Relaxed structures: Fm-3m Co(100) on R-3m B(01-12)

4 cells of Co(100) on 1 of B(01-12), with [01-1] along [2-1-10]; the film is strained by +1.7% and −1.1% in the plane and −0.3% along its normal. The learned potential PET-MAD placed the film on the substrate, for up to three pairs of terminations. DFT then relaxed up to 6 Å on each side of the interface, with the rest of the substrate held and the rest of the film rigid, and the same atoms of each slab alone.

The interface (B60Co28), relaxed in r2SCAN+rVV10:
88
Lattice="4.896 0 0 0 5.0373 0 0 0 43.2" pbc="T T F"
B 2.45 2.429 7.543
B 1.639 3.79 7.894
B 3.258 3.792 7.89
B 0.881 2.325 8.439
B 4.014 2.328 8.435
B 2.448 1.377 8.882
B 2.449 4.796 8.995
B 0.984 3.832 9.485
B 3.911 3.833 9.483
B 1.583 2.267 10.111
B 3.313 2.269 10.11
B 2.447 3.778 10.493
B 4.895 4.814 10.873
B 0.874 1.282 11.261
B 4.024 1.284 11.259
B 1.443 4.736 11.907
B 3.453 4.736 11.907
B 0 3.766 12.355
B 0 2.107 12.496
B 1.443 1.138 12.944
B 3.453 1.138 12.944
B 0.871 4.613 13.604
B 4.025 4.613 13.604
B 0 1.101 13.976
B 2.448 2.114 14.385
B 1.577 3.64 14.756
B 3.319 3.64 14.756
B 1.005 2.078 15.416
B 3.891 2.078 15.416
B 2.448 1.108 15.865
B 2.448 4.487 16.005
B 1.005 3.517 16.454
B 3.891 3.517 16.454
B 1.577 1.955 17.114
B 3.319 1.955 17.114
B 2.448 3.481 17.485
B 0 4.494 17.895
B 0.871 0.982 18.266
B 4.025 0.982 18.266
B 1.443 4.457 18.926
B 3.453 4.457 18.926
B 0 3.488 19.375
B 0 1.828 19.515
B 1.439 0.852 19.966
B 3.449 0.85 19.966
B 0.866 4.328 20.62
B 4.019 4.32 20.619
B 4.89 0.815 20.988
B 2.43 1.79 21.41
B 3.296 3.328 21.749
B 1.574 3.35 21.768
B 0.981 1.758 22.372
B 3.87 1.754 22.381
B 2.413 0.794 22.986
B 2.442 4.159 23.07
B 0.952 3.204 23.403
B 3.956 3.218 23.382
B 1.167 1.639 24.112
B 3.634 1.618 24.14
B 3.652 4.541 24.544
Co 2.378 3.134 24.976
Co 4.877 3.138 25.197
Co 2.347 0.674 25.334
Co 4.859 0.681 25.401
Co 3.598 1.933 26.97
Co 1.186 1.963 27.017
Co 3.593 4.341 26.956
Co 1.178 4.371 26.983
Co 2.39 0.623 28.689
Co 4.831 0.625 28.662
Co 2.389 3.152 28.736
Co 4.83 3.152 28.718
Co 1.162 1.888 30.43
Co 3.61 1.888 30.43
Co 1.162 4.407 30.43
Co 3.61 4.407 30.43
Co 2.386 0.629 32.176
Co 4.834 0.629 32.176
Co 2.386 3.147 32.176
Co 4.834 3.147 32.176
Co 1.162 1.888 33.922
Co 3.61 1.888 33.922
Co 1.162 4.407 33.922
Co 3.61 4.407 33.922
Co 2.386 0.629 35.667
Co 4.834 0.629 35.667
Co 2.386 3.147 35.667
Co 4.834 3.147 35.667

The slab of R-3m B(01-12) alone (B60), relaxed in r2SCAN+rVV10:
60
Lattice="4.896 0 0 0 5.0373 0 0 0 30.24" pbc="T T F"
B 2.45 2.429 6.728
B 1.639 3.79 7.079
B 3.258 3.792 7.075
B 0.881 2.325 7.623
B 4.014 2.328 7.62
B 2.448 1.377 8.067
B 2.449 4.796 8.18
B 0.984 3.832 8.67
B 3.911 3.833 8.667
B 1.583 2.267 9.296
B 3.313 2.269 9.295
B 2.447 3.778 9.678
B 4.895 4.814 10.057
B 0.874 1.282 10.446
B 4.024 1.284 10.444
B 1.443 4.736 11.091
B 3.453 4.736 11.091
B 0 3.766 11.54
B 0 2.107 11.68
B 1.443 1.138 12.129
B 3.453 1.138 12.129
B 0.871 4.613 12.789
B 4.025 4.613 12.789
B 0 1.101 13.16
B 2.448 2.114 13.57
B 1.577 3.64 13.941
B 3.319 3.64 13.941
B 1.005 2.078 14.601
B 3.891 2.078 14.601
B 2.448 1.108 15.05
B 2.448 4.487 15.19
B 1.005 3.517 15.639
B 3.891 3.517 15.639
B 1.577 1.955 16.299
B 3.319 1.955 16.299
B 2.448 3.481 16.67
B 0 4.494 17.079
B 0.871 0.982 17.451
B 4.025 0.982 17.451
B 1.443 4.457 18.11
B 3.453 4.457 18.11
B 0 3.488 18.559
B 0 1.828 18.699
B 1.441 0.859 19.152
B 3.455 0.859 19.152
B 0.871 4.329 19.802
B 4.025 4.329 19.803
B 0 0.815 20.178
B 2.448 1.842 20.583
B 1.589 3.359 20.952
B 3.307 3.359 20.952
B 0.988 1.797 21.598
B 3.909 1.797 21.598
B 2.448 0.836 22.088
B 2.448 4.254 22.192
B 0.892 3.307 22.627
B 4.004 3.308 22.627
B 1.649 1.847 23.208
B 3.248 1.847 23.207
B 2.448 3.188 23.53

The strained slab of Fm-3m Co(100) alone (Co28), relaxed in r2SCAN+rVV10:
28
Lattice="4.896 0 0 0 5.0373 0 0 0 24" pbc="T T F"
Co 2.365 0.569 6.814
Co 4.813 0.569 6.814
Co 2.365 3.088 6.814
Co 4.813 3.088 6.814
Co 1.141 1.829 8.508
Co 3.589 1.829 8.508
Co 1.141 4.347 8.508
Co 3.589 4.347 8.508
Co 2.365 0.569 10.26
Co 4.813 0.569 10.26
Co 2.365 3.088 10.26
Co 4.813 3.088 10.26
Co 1.141 1.829 12
Co 3.589 1.829 12
Co 1.141 4.347 12
Co 3.589 4.347 12
Co 2.365 0.569 13.746
Co 4.813 0.569 13.746
Co 2.365 3.088 13.746
Co 4.813 3.088 13.746
Co 1.141 1.829 15.492
Co 3.589 1.829 15.492
Co 1.141 4.347 15.492
Co 3.589 4.347 15.492
Co 2.365 0.569 17.237
Co 4.813 0.569 17.237
Co 2.365 3.088 17.237
Co 4.813 3.088 17.237
